Relaxed structures: P21/c LaVO4(001) on C2/c Ta2O5(111)

1 cell of LaVO4(001) on 1 of Ta2O5(111), with [100] along [1-10]; the film is strained by +4.5% and −1.6% in the plane and −0.8% along its normal. The learned potential PET-MAD placed the film on the substrate, for up to three pairs of terminations. DFT then relaxed up to 6 Å on each side of the interface, with the rest of the substrate held and the rest of the film rigid, and the same atoms of each slab alone.

The interface (12 La, 108 O, 24 Ta and 12 V atoms), relaxed in r2SCAN+rVV10:
156
Lattice="6.841 0 0 -0.4338 7.3202 0 0 0 53.76" pbc="T T F"
O -0.031 6.255 6.995
O 2.84 6.934 7.137
O -0.086 2.358 7.425
O 1.905 4.12 7.61
O 4.901 4.379 7.769
Ta 0.032 4.457 7.803
Ta 0.146 0.578 7.948
O 3.639 2.031 8.442
Ta 3.546 0.095 8.778
Ta 3.426 3.82 8.787
O 5.511 0.101 8.889
O 1.539 0.635 9.169
O 0.149 4.944 9.519
O 2.741 5.662 9.697
O 1.956 3.201 10.34
O 4.515 3.847 10.482
O 3.564 0.957 10.955
Ta 1.607 1.492 11.216
O 6.51 1.545 11.179
Ta 1.417 5.087 11.189
O 1.004 6.838 11.541
O 4.975 6.304 11.767
Ta 5.091 0.754 12.18
O -0.039 4.292 12.153
Ta 4.903 4.379 12.198
O 2.853 4.939 12.499
O 1.89 2.042 12.916
O 4.461 2.63 13.046
O 3.679 0.176 13.675
O 6.249 0.764 13.805
O 4.853 5.187 14.222
Ta 3.056 2.04 14.516
Ta 2.823 5.728 14.486
O 0.914 5.825 14.499
O 2.722 3.805 14.939
O -0.146 3.226 15.082
O 1.661 1.205 15.522
Ta 6.593 1.302 15.535
Ta 6.361 4.99 15.506
O 4.563 1.843 15.8
O 3.167 6.266 16.217
O 5.737 6.854 16.346
O 4.956 4.4 16.976
O 0.685 4.988 17.105
O 6.564 2.092 17.522
Ta 4.534 2.632 17.786
O 2.625 2.729 17.8
Ta 4.332 6.265 17.816
O 4.432 0.709 18.24
O 1.564 0.13 18.383
Ta 1.23 1.894 18.806
O 2.938 5.43 18.823
Ta 1.029 5.527 18.836
O 5.84 6.068 19.101
O 4.878 3.171 19.517
O 0.607 3.759 19.647
O 6.666 1.304 20.276
O 2.396 1.893 20.406
O 1 6.316 20.823
Ta 6.04 3.175 21.136
Ta 5.822 6.87 21.116
O 3.907 6.969 21.087
O 5.714 4.939 21.534
O 2.842 4.389 21.727
Ta 2.699 2.427 22.114
Ta 2.51 6.156 22.097
O 4.63 2.366 22.153
O 0.718 2.969 22.402
O 6.626 0.067 22.843
O 2.307 0.706 22.981
O 1.167 5.557 23.651
O 3.724 6.295 23.655
O 2.719 3.23 24.106
O 5.727 3.925 24.223
Ta 0.913 0.087 24.519
Ta 0.816 3.808 24.487
O 0.611 1.874 24.954
Ta 4.323 3.285 25.2
O 4.429 1.404 25.28
Ta 3.885 6.758 25.421
O 5.87 6.686 25.472
O 1.92 7.086 25.821
O 3.583 4.903 25.936
O 0.837 4.268 26.238
O 5.019 3.258 27.091
O 4.127 6.918 27.563
O 2.605 2.003 27.793
La 0.346 3.222 28.282
V 3.694 3.186 28.3
O 0.116 0.809 28.528
La 1.915 6.881 28.565
O 2.635 4.471 28.694
V 5.384 6.88 28.753
O 6.456 5.531 28.929
O 4.691 2.702 29.564
O 4.503 7.033 30.171
O 2.319 1.301 30.375
O 0.289 3.225 30.872
O 1.771 5.921 30.963
V 1.161 1.864 31.489
La 4.504 1.761 31.753
O -0.002 0.678 31.914
O 4.13 4.331 31.859
La 6.374 5.493 32.02
V 2.908 5.513 32.182
O 2.187 2.252 32.774
O 3.812 6.84 32.786
O 1.864 5.12 33.465
O 6.414 3.52 33.613
O 4.465 1.8 34.297
O 6.091 6.381 34.31
V 5.348 3.133 34.887
La 1.867 3.186 35.041
O 1.897 0.673 35.197
O 4.115 4.292 35.243
La 3.784 6.827 35.395
V 0.325 6.775 35.581
O 6.482 2.778 36.126
O 1.352 5.515 36.165
O 6.038 7.191 36.791
O 4.088 1.439 37.019
O 1.936 3.122 37.636
O 3.642 5.865 37.677
V 2.958 1.861 38.226
La 6.339 1.808 38.408
O 1.817 0.647 38.613
O 6.009 4.348 38.555
La 1.416 5.454 38.76
V 4.778 5.508 38.914
O 4.036 2.252 39.496
O 5.661 6.84 39.507
O 3.712 5.12 40.187
O 1.421 3.52 40.334
O 6.314 1.8 41.019
O 1.099 6.381 41.032
V 0.327 3.156 41.584
La 3.689 3.196 41.769
O 3.709 0.714 41.88
O 5.934 4.322 41.892
La 5.628 6.835 42.135
V 2.157 6.813 42.283
O 1.424 2.836 42.854
O 3.152 5.521 42.908
O 1.445 0.007 43.409
O 5.841 1.423 43.736
O 5.589 5.787 44.327
O 3.658 3.081 44.545
V 4.739 1.774 45.008
La 1.184 1.804 45.066
O 3.639 0.5 45.385
La 3.34 5.404 45.37
O 1.031 4.321 45.569
V -0.268 5.523 45.741
O 5.823 2.13 46.207
O 0.527 6.952 46.166
O 5.279 5.165 46.767

The strained slab of P21/c LaVO4(001) alone (12 La, 48 O and 12 V atoms), relaxed in r2SCAN+rVV10:
72
Lattice="6.841 0 0 -0.4338 7.3202 0 0 0 33.6" pbc="T T F"
O 4.851 3.479 6.936
O 2.784 1.669 7.543
O 4.279 6.495 7.484
V 3.558 3.111 7.961
O 2.243 4.305 8.133
O 0.043 0.82 8.307
La -0.054 3.233 8.319
La 2.102 6.812 8.618
V 5.366 6.855 8.681
O 6.452 5.546 9.13
O 4.535 2.846 9.373
O 4.277 7.197 9.966
O 2.255 1.319 10.272
O 0.141 3.137 10.794
O 1.849 5.821 10.845
V 1.123 1.833 11.413
La 4.486 1.798 11.574
O -0.001 0.607 11.798
O 4.183 4.316 11.804
La 6.432 5.446 11.923
V 2.952 5.486 12.112
O 2.183 2.25 12.671
O 3.807 6.837 12.682
O 1.859 5.118 13.361
O 6.409 3.517 13.509
O 4.461 1.797 14.194
O 6.086 6.378 14.207
V 5.344 3.13 14.783
La 1.862 3.183 14.937
O 1.893 0.671 15.094
O 4.111 4.289 15.14
La 3.78 6.825 15.292
V 0.32 6.772 15.477
O 6.478 2.776 16.022
O 1.348 5.513 16.061
O 6.034 7.188 16.687
O 4.083 1.436 16.915
O 1.932 3.119 17.533
O 3.637 5.863 17.574
V 2.954 1.859 18.122
La 6.335 1.806 18.305
O 1.812 0.645 18.51
O 6.005 4.345 18.452
La 1.412 5.452 18.657
V 4.774 5.506 18.81
O 4.032 2.25 19.392
O 5.656 6.837 19.404
O 3.708 5.118 20.083
O 1.417 3.517 20.231
O 6.31 1.797 20.915
O 1.094 6.378 20.928
V 0.323 3.154 21.481
La 3.684 3.193 21.666
O 3.705 0.712 21.777
O 5.929 4.32 21.788
La 5.623 6.832 22.031
V 2.152 6.81 22.179
O 1.42 2.833 22.751
O 3.148 5.518 22.805
O 1.44 0.005 23.305
O 5.836 1.421 23.633
O 5.584 5.784 24.223
O 3.653 3.079 24.442
V 4.735 1.772 24.904
La 1.179 1.801 24.962
O 3.635 0.497 25.281
La 3.336 5.402 25.267
O 1.026 4.318 25.465
V -0.272 5.521 25.637
O 5.818 2.128 26.104
O 0.522 6.949 26.062
O 5.275 5.162 26.664
